Relaxed structures from a DFT study of a vacancy of O next to interstitial H in In2O3 (Ia-3)

They can include metastable forms, forms that only their symmetry keeps from distorting, and reference structures, such as a clean host or a free molecule. Many lattices were held, and may come from another functional. Learned potentials proposed many of the starting structures, and made any amorphous part.

A supercell with the defect (1 H, 32 In and 47 O atoms, charge +1), relaxed in r2SCAN:
80
Lattice="0 10.157 0 0 0 -10.157 -10.157 0 0" pbc="T T T"
In -2.532 2.189 -10.155
In -7.624 2.887 -10.151
In -0.018 5.073 -10.152
In -5.047 5.057 -10.133
In -2.54 7.287 -10.147
In -7.625 7.963 -10.138
O -6.495 1.341 -9.207
O -3.644 3.736 -9.188
O -8.705 6.404 -9.218
O -1.417 8.82 -9.194
O -0.958 1.427 -8.821
O -9.186 3.658 -8.816
O -4.12 6.505 -8.819
O -6.043 8.723 -8.823
O -3.733 0.965 -8.739
O -6.414 4.123 -8.74
O -1.342 6.053 -8.731
O -8.808 9.183 -8.737
In -5.068 2.531 -7.962
In -10.154 7.619 -7.967
In -2.186 0.005 -7.622
In -7.959 5.07 -7.602
In -2.88 5.08 -7.609
In -7.269 10.154 -7.621
In -10.154 2.536 -7.273
In -5.078 7.619 -7.262
O -8.814 0.957 -6.512
O -1.341 4.111 -6.51
O -6.421 6.043 -6.458
O -3.731 9.19 -6.518
O -6.046 1.421 -6.429
O -4.111 3.654 -6.419
O -9.185 6.5 -6.435
O -0.957 8.734 -6.426
O -1.421 1.342 -6.048
O -8.731 3.732 -6.039
O -3.66 6.421 -6.039
O -6.499 8.811 -6.04
In -10.156 0.001 -5.081
In -5.067 0.013 -5.098
In -7.623 2.167 -5.09
In -2.533 2.885 -5.083
In -5.067 5.076 -5.071
In -0.015 5.08 -5.093
In -7.629 7.28 -5.075
In -2.519 7.968 -5.101
O -3.653 1.352 -4.114
O -6.491 3.705 -4.142
O -1.432 6.421 -4.112
O -8.737 8.808 -4.106
O -4.092 8.745 -3.776
O -9.183 1.419 -3.738
O -0.97 3.656 -3.738
O -8.831 6.043 -3.665
O -1.338 9.194 -3.656
O -6.41 0.95 -3.639
O -3.742 4.119 -3.645
O -6.084 6.47 -3.614
In -5.073 2.538 -2.885
In -0.016 7.621 -2.881
In -2.869 0.025 -2.556
In -7.329 4.98 -2.636
In -2.202 5.08 -2.541
In -7.958 10.138 -2.542
In -0.006 2.531 -2.204
In -5.002 7.66 -2.25
O -1.338 0.972 -1.425
O -6.06 3.744 -1.361
O -8.818 4.115 -1.423
O -3.804 6.065 -1.424
O -6.413 9.071 -1.433
O -4.128 1.432 -1.34
O -0.999 6.502 -1.342
O -9.181 8.718 -1.336
O -8.717 1.336 -0.977
O -1.432 3.741 -0.972
O -3.635 8.832 -0.985
H -6.524 6.424 -0.781
In -10.152 0.003 -0.002
In -5.071 10.148 0

A supercell with the defect (1 H, 32 In and 47 O atoms, charge +1), relaxed in HSE06:
80
Lattice="0 10.157 0 0 0 -10.157 -10.157 0 0" pbc="T T T"
In -2.531 2.192 -10.156
In -7.624 2.884 -10.151
In -0.015 5.075 -10.155
In -5.068 10.15 -10.155
In -5.041 5.052 -10.129
In -2.539 7.289 -10.147
In -7.63 7.972 -10.132
O -6.493 1.341 -9.2
O -3.642 3.736 -9.179
O -8.704 6.406 -9.214
O -1.417 8.821 -9.188
O -0.964 1.426 -8.823
O -9.179 3.661 -8.82
O -4.112 6.503 -8.817
O -6.048 8.728 -8.82
O -3.733 0.972 -8.74
O -6.411 4.117 -8.74
O -1.339 6.058 -8.733
O -8.812 9.181 -8.735
In -5.068 2.53 -7.957
In -10.154 7.619 -7.965
In -2.189 0.004 -7.622
In -7.956 5.072 -7.603
In -2.876 5.082 -7.608
In -7.27 10.154 -7.62
In -10.154 2.537 -7.279
In -5.079 7.619 -7.263
O -8.815 0.963 -6.512
O -1.34 4.104 -6.511
O -6.42 6.049 -6.45
O -3.734 9.185 -6.517
O -6.051 1.416 -6.427
O -4.103 3.654 -6.417
O -9.181 6.498 -6.436
O -0.964 8.734 -6.425
O -1.42 1.34 -6.056
O -8.733 3.732 -6.048
O -3.662 6.42 -6.043
O -6.499 8.81 -6.044
In -5.068 0.012 -5.096
In 0 0 -5.082
In -7.626 2.167 -5.094
In -2.533 2.881 -5.084
In -5.065 5.074 -5.07
In -0.019 5.079 -5.097
In -7.631 7.28 -5.073
In -2.521 7.966 -5.1
O -3.653 1.35 -4.108
O -6.49 3.701 -4.141
O -1.433 6.42 -4.107
O -8.738 8.808 -4.1
O -4.087 8.746 -3.774
O -9.179 1.417 -3.741
O -0.978 3.657 -3.741
O -8.833 6.045 -3.673
O -1.337 9.189 -3.658
O -6.41 0.956 -3.639
O -3.745 4.113 -3.644
O -6.09 6.464 -3.604
In -5.073 2.537 -2.882
In -0.016 7.62 -2.88
In -2.865 0.026 -2.556
In -7.335 4.971 -2.646
In -2.205 5.08 -2.541
In -7.957 10.139 -2.543
In -0.008 2.531 -2.208
In -5.004 7.664 -2.249
O -1.337 0.979 -1.426
O -6.067 3.748 -1.359
O -8.82 4.107 -1.429
O -3.807 6.073 -1.419
O -6.411 9.073 -1.429
O -4.122 1.434 -1.339
O -1.003 6.501 -1.343
O -9.177 8.722 -1.336
O -8.717 1.336 -0.983
O -1.432 3.743 -0.979
O -3.634 8.835 -0.989
H -6.527 6.428 -0.774
In -10.153 0.004 -0.003

A supercell with the defect (1 H, 32 In and 47 O atoms, charge +1), relaxed in PBEsol:
80
Lattice="0 10.157 0 0 0 -10.157 -10.157 0 0" pbc="T T T"
In -7.624 2.887 -10.151
In -0.019 5.072 -10.151
In -5.047 5.057 -10.131
In -2.54 7.287 -10.146
In -7.625 7.962 -10.137
O -6.493 1.341 -9.205
O -3.646 3.736 -9.185
O -8.706 6.403 -9.216
O -1.414 8.82 -9.192
O -0.96 1.425 -8.822
O -9.184 3.661 -8.815
O -4.117 6.504 -8.817
O -6.045 8.725 -8.821
O -3.732 0.968 -8.742
O -6.414 4.121 -8.741
O -1.342 6.056 -8.733
O -8.807 9.18 -8.74
In -5.068 2.531 -7.962
In -10.152 7.619 -7.969
In -2.185 0.005 -7.623
In -7.959 5.07 -7.601
In -2.881 5.082 -7.609
In -7.268 10.154 -7.622
In -10.154 2.536 -7.273
In -5.078 7.62 -7.26
O -8.814 0.959 -6.512
O -1.341 4.108 -6.51
O -6.421 6.047 -6.455
O -3.731 9.189 -6.516
O -6.049 1.419 -6.43
O -4.108 3.656 -6.42
O -9.183 6.497 -6.435
O -0.958 8.736 -6.428
O -1.419 1.342 -6.051
O -8.733 3.731 -6.041
O -3.662 6.422 -6.04
O -6.497 8.811 -6.042
In -10.156 0.001 -5.082
In -5.067 0.014 -5.098
In -7.625 2.165 -5.091
In -2.533 2.886 -5.083
In -5.066 5.077 -5.07
In -0.016 5.08 -5.093
In -7.629 7.279 -5.073
In -2.518 7.97 -5.102
O -3.655 1.353 -4.113
O -6.491 3.705 -4.14
O -1.431 6.422 -4.109
O -8.74 8.807 -4.103
O -4.087 8.749 -3.774
O -9.181 1.416 -3.738
O -0.974 3.659 -3.738
O -8.83 6.045 -3.668
O -1.338 9.192 -3.659
O -6.411 0.952 -3.642
O -3.743 4.117 -3.646
O -6.085 6.468 -3.612
In -5.074 2.537 -2.885
In -0.016 7.621 -2.881
In -2.869 0.026 -2.557
In -7.328 4.98 -2.635
In -2.203 5.081 -2.541
In -7.958 10.138 -2.543
In -0.006 2.532 -2.204
In -5.003 7.662 -2.249
O -1.338 0.975 -1.424
O -6.063 3.741 -1.359
O -8.819 4.112 -1.421
O -3.806 6.069 -1.421
O -6.413 9.071 -1.431
O -4.125 1.43 -1.341
O -1.001 6.499 -1.342
O -9.178 8.72 -1.337
O -8.718 1.337 -0.98
O -1.432 3.74 -0.976
O -3.635 8.832 -0.986
H -6.53 6.418 -0.783
In -10.151 0.003 -0.003
In -2.532 2.189 0.001
In -5.07 10.148 0

A supercell with the defect (1 H, 32 In and 47 O atoms, charge +1), relaxed in RPBE:
80
Lattice="0 10.157 0 0 0 -10.157 -10.157 0 0" pbc="T T T"
In -2.533 2.186 -10.156
In -7.612 7.942 -10.152
In -7.624 2.887 -10.148
In -5.055 5.063 -10.133
In -0.022 5.069 -10.147
In -2.54 7.286 -10.145
O -6.503 1.333 -9.209
O -3.635 3.743 -9.191
O -8.686 6.387 -9.225
O -1.422 8.825 -9.198
O -0.953 1.435 -8.828
O -9.189 3.648 -8.816
O -4.126 6.516 -8.826
O -6.039 8.705 -8.835
O -3.738 0.962 -8.732
O -6.409 4.128 -8.73
O -1.336 6.053 -8.719
O -8.804 9.175 -8.738
In -5.067 2.532 -7.965
In -10.146 7.619 -7.973
In -2.181 0.005 -7.624
In -7.961 5.068 -7.597
In -2.885 5.081 -7.608
In -7.268 10.151 -7.626
In -10.155 2.536 -7.269
In -5.08 7.619 -7.258
O -8.819 0.954 -6.524
O -1.336 4.114 -6.518
O -6.417 6.043 -6.466
O -3.736 9.193 -6.531
O -6.047 1.432 -6.425
O -4.116 3.647 -6.412
O -9.187 6.507 -6.429
O -0.95 8.726 -6.425
O -1.432 1.337 -6.045
O -8.724 3.736 -6.032
O -3.653 6.417 -6.036
O -6.508 8.818 -6.04
In -10.154 0.002 -5.082
In -5.066 0.017 -5.101
In -7.623 2.168 -5.086
In -2.534 2.89 -5.083
In -5.071 5.078 -5.066
In -0.013 5.08 -5.088
In -7.628 7.279 -5.073
In -2.516 7.971 -5.105
O -3.647 1.351 -4.117
O -6.507 3.719 -4.131
O -1.443 6.417 -4.112
O -8.728 8.815 -4.109
O -4.09 8.74 -3.785
O -9.184 1.427 -3.742
O -0.969 3.65 -3.741
O -6.403 0.948 -3.629
O -3.749 4.123 -3.633
O -8.834 6.046 -3.649
O -6.082 6.486 -3.624
O -1.332 9.197 -3.649
In -5.078 2.541 -2.884
In -0.017 7.621 -2.881
In -2.869 0.029 -2.559
In -7.317 5.009 -2.604
In -2.202 5.081 -2.538
In -7.957 10.137 -2.543
In -4.999 7.661 -2.25
In -0.002 2.534 -2.201
O -1.329 0.969 -1.434
O -8.823 4.121 -1.424
O -3.815 6.062 -1.431
O -6.407 9.072 -1.443
O -4.132 1.441 -1.335
O -6.058 3.73 -1.347
O -0.998 6.509 -1.334
O -9.177 8.704 -1.332
O -8.703 1.33 -0.977
O -1.444 3.744 -0.971
O -3.622 8.838 -0.985
H -6.557 6.396 -0.831
In -10.145 0.001 -0.003
In -5.071 10.145 -0.003
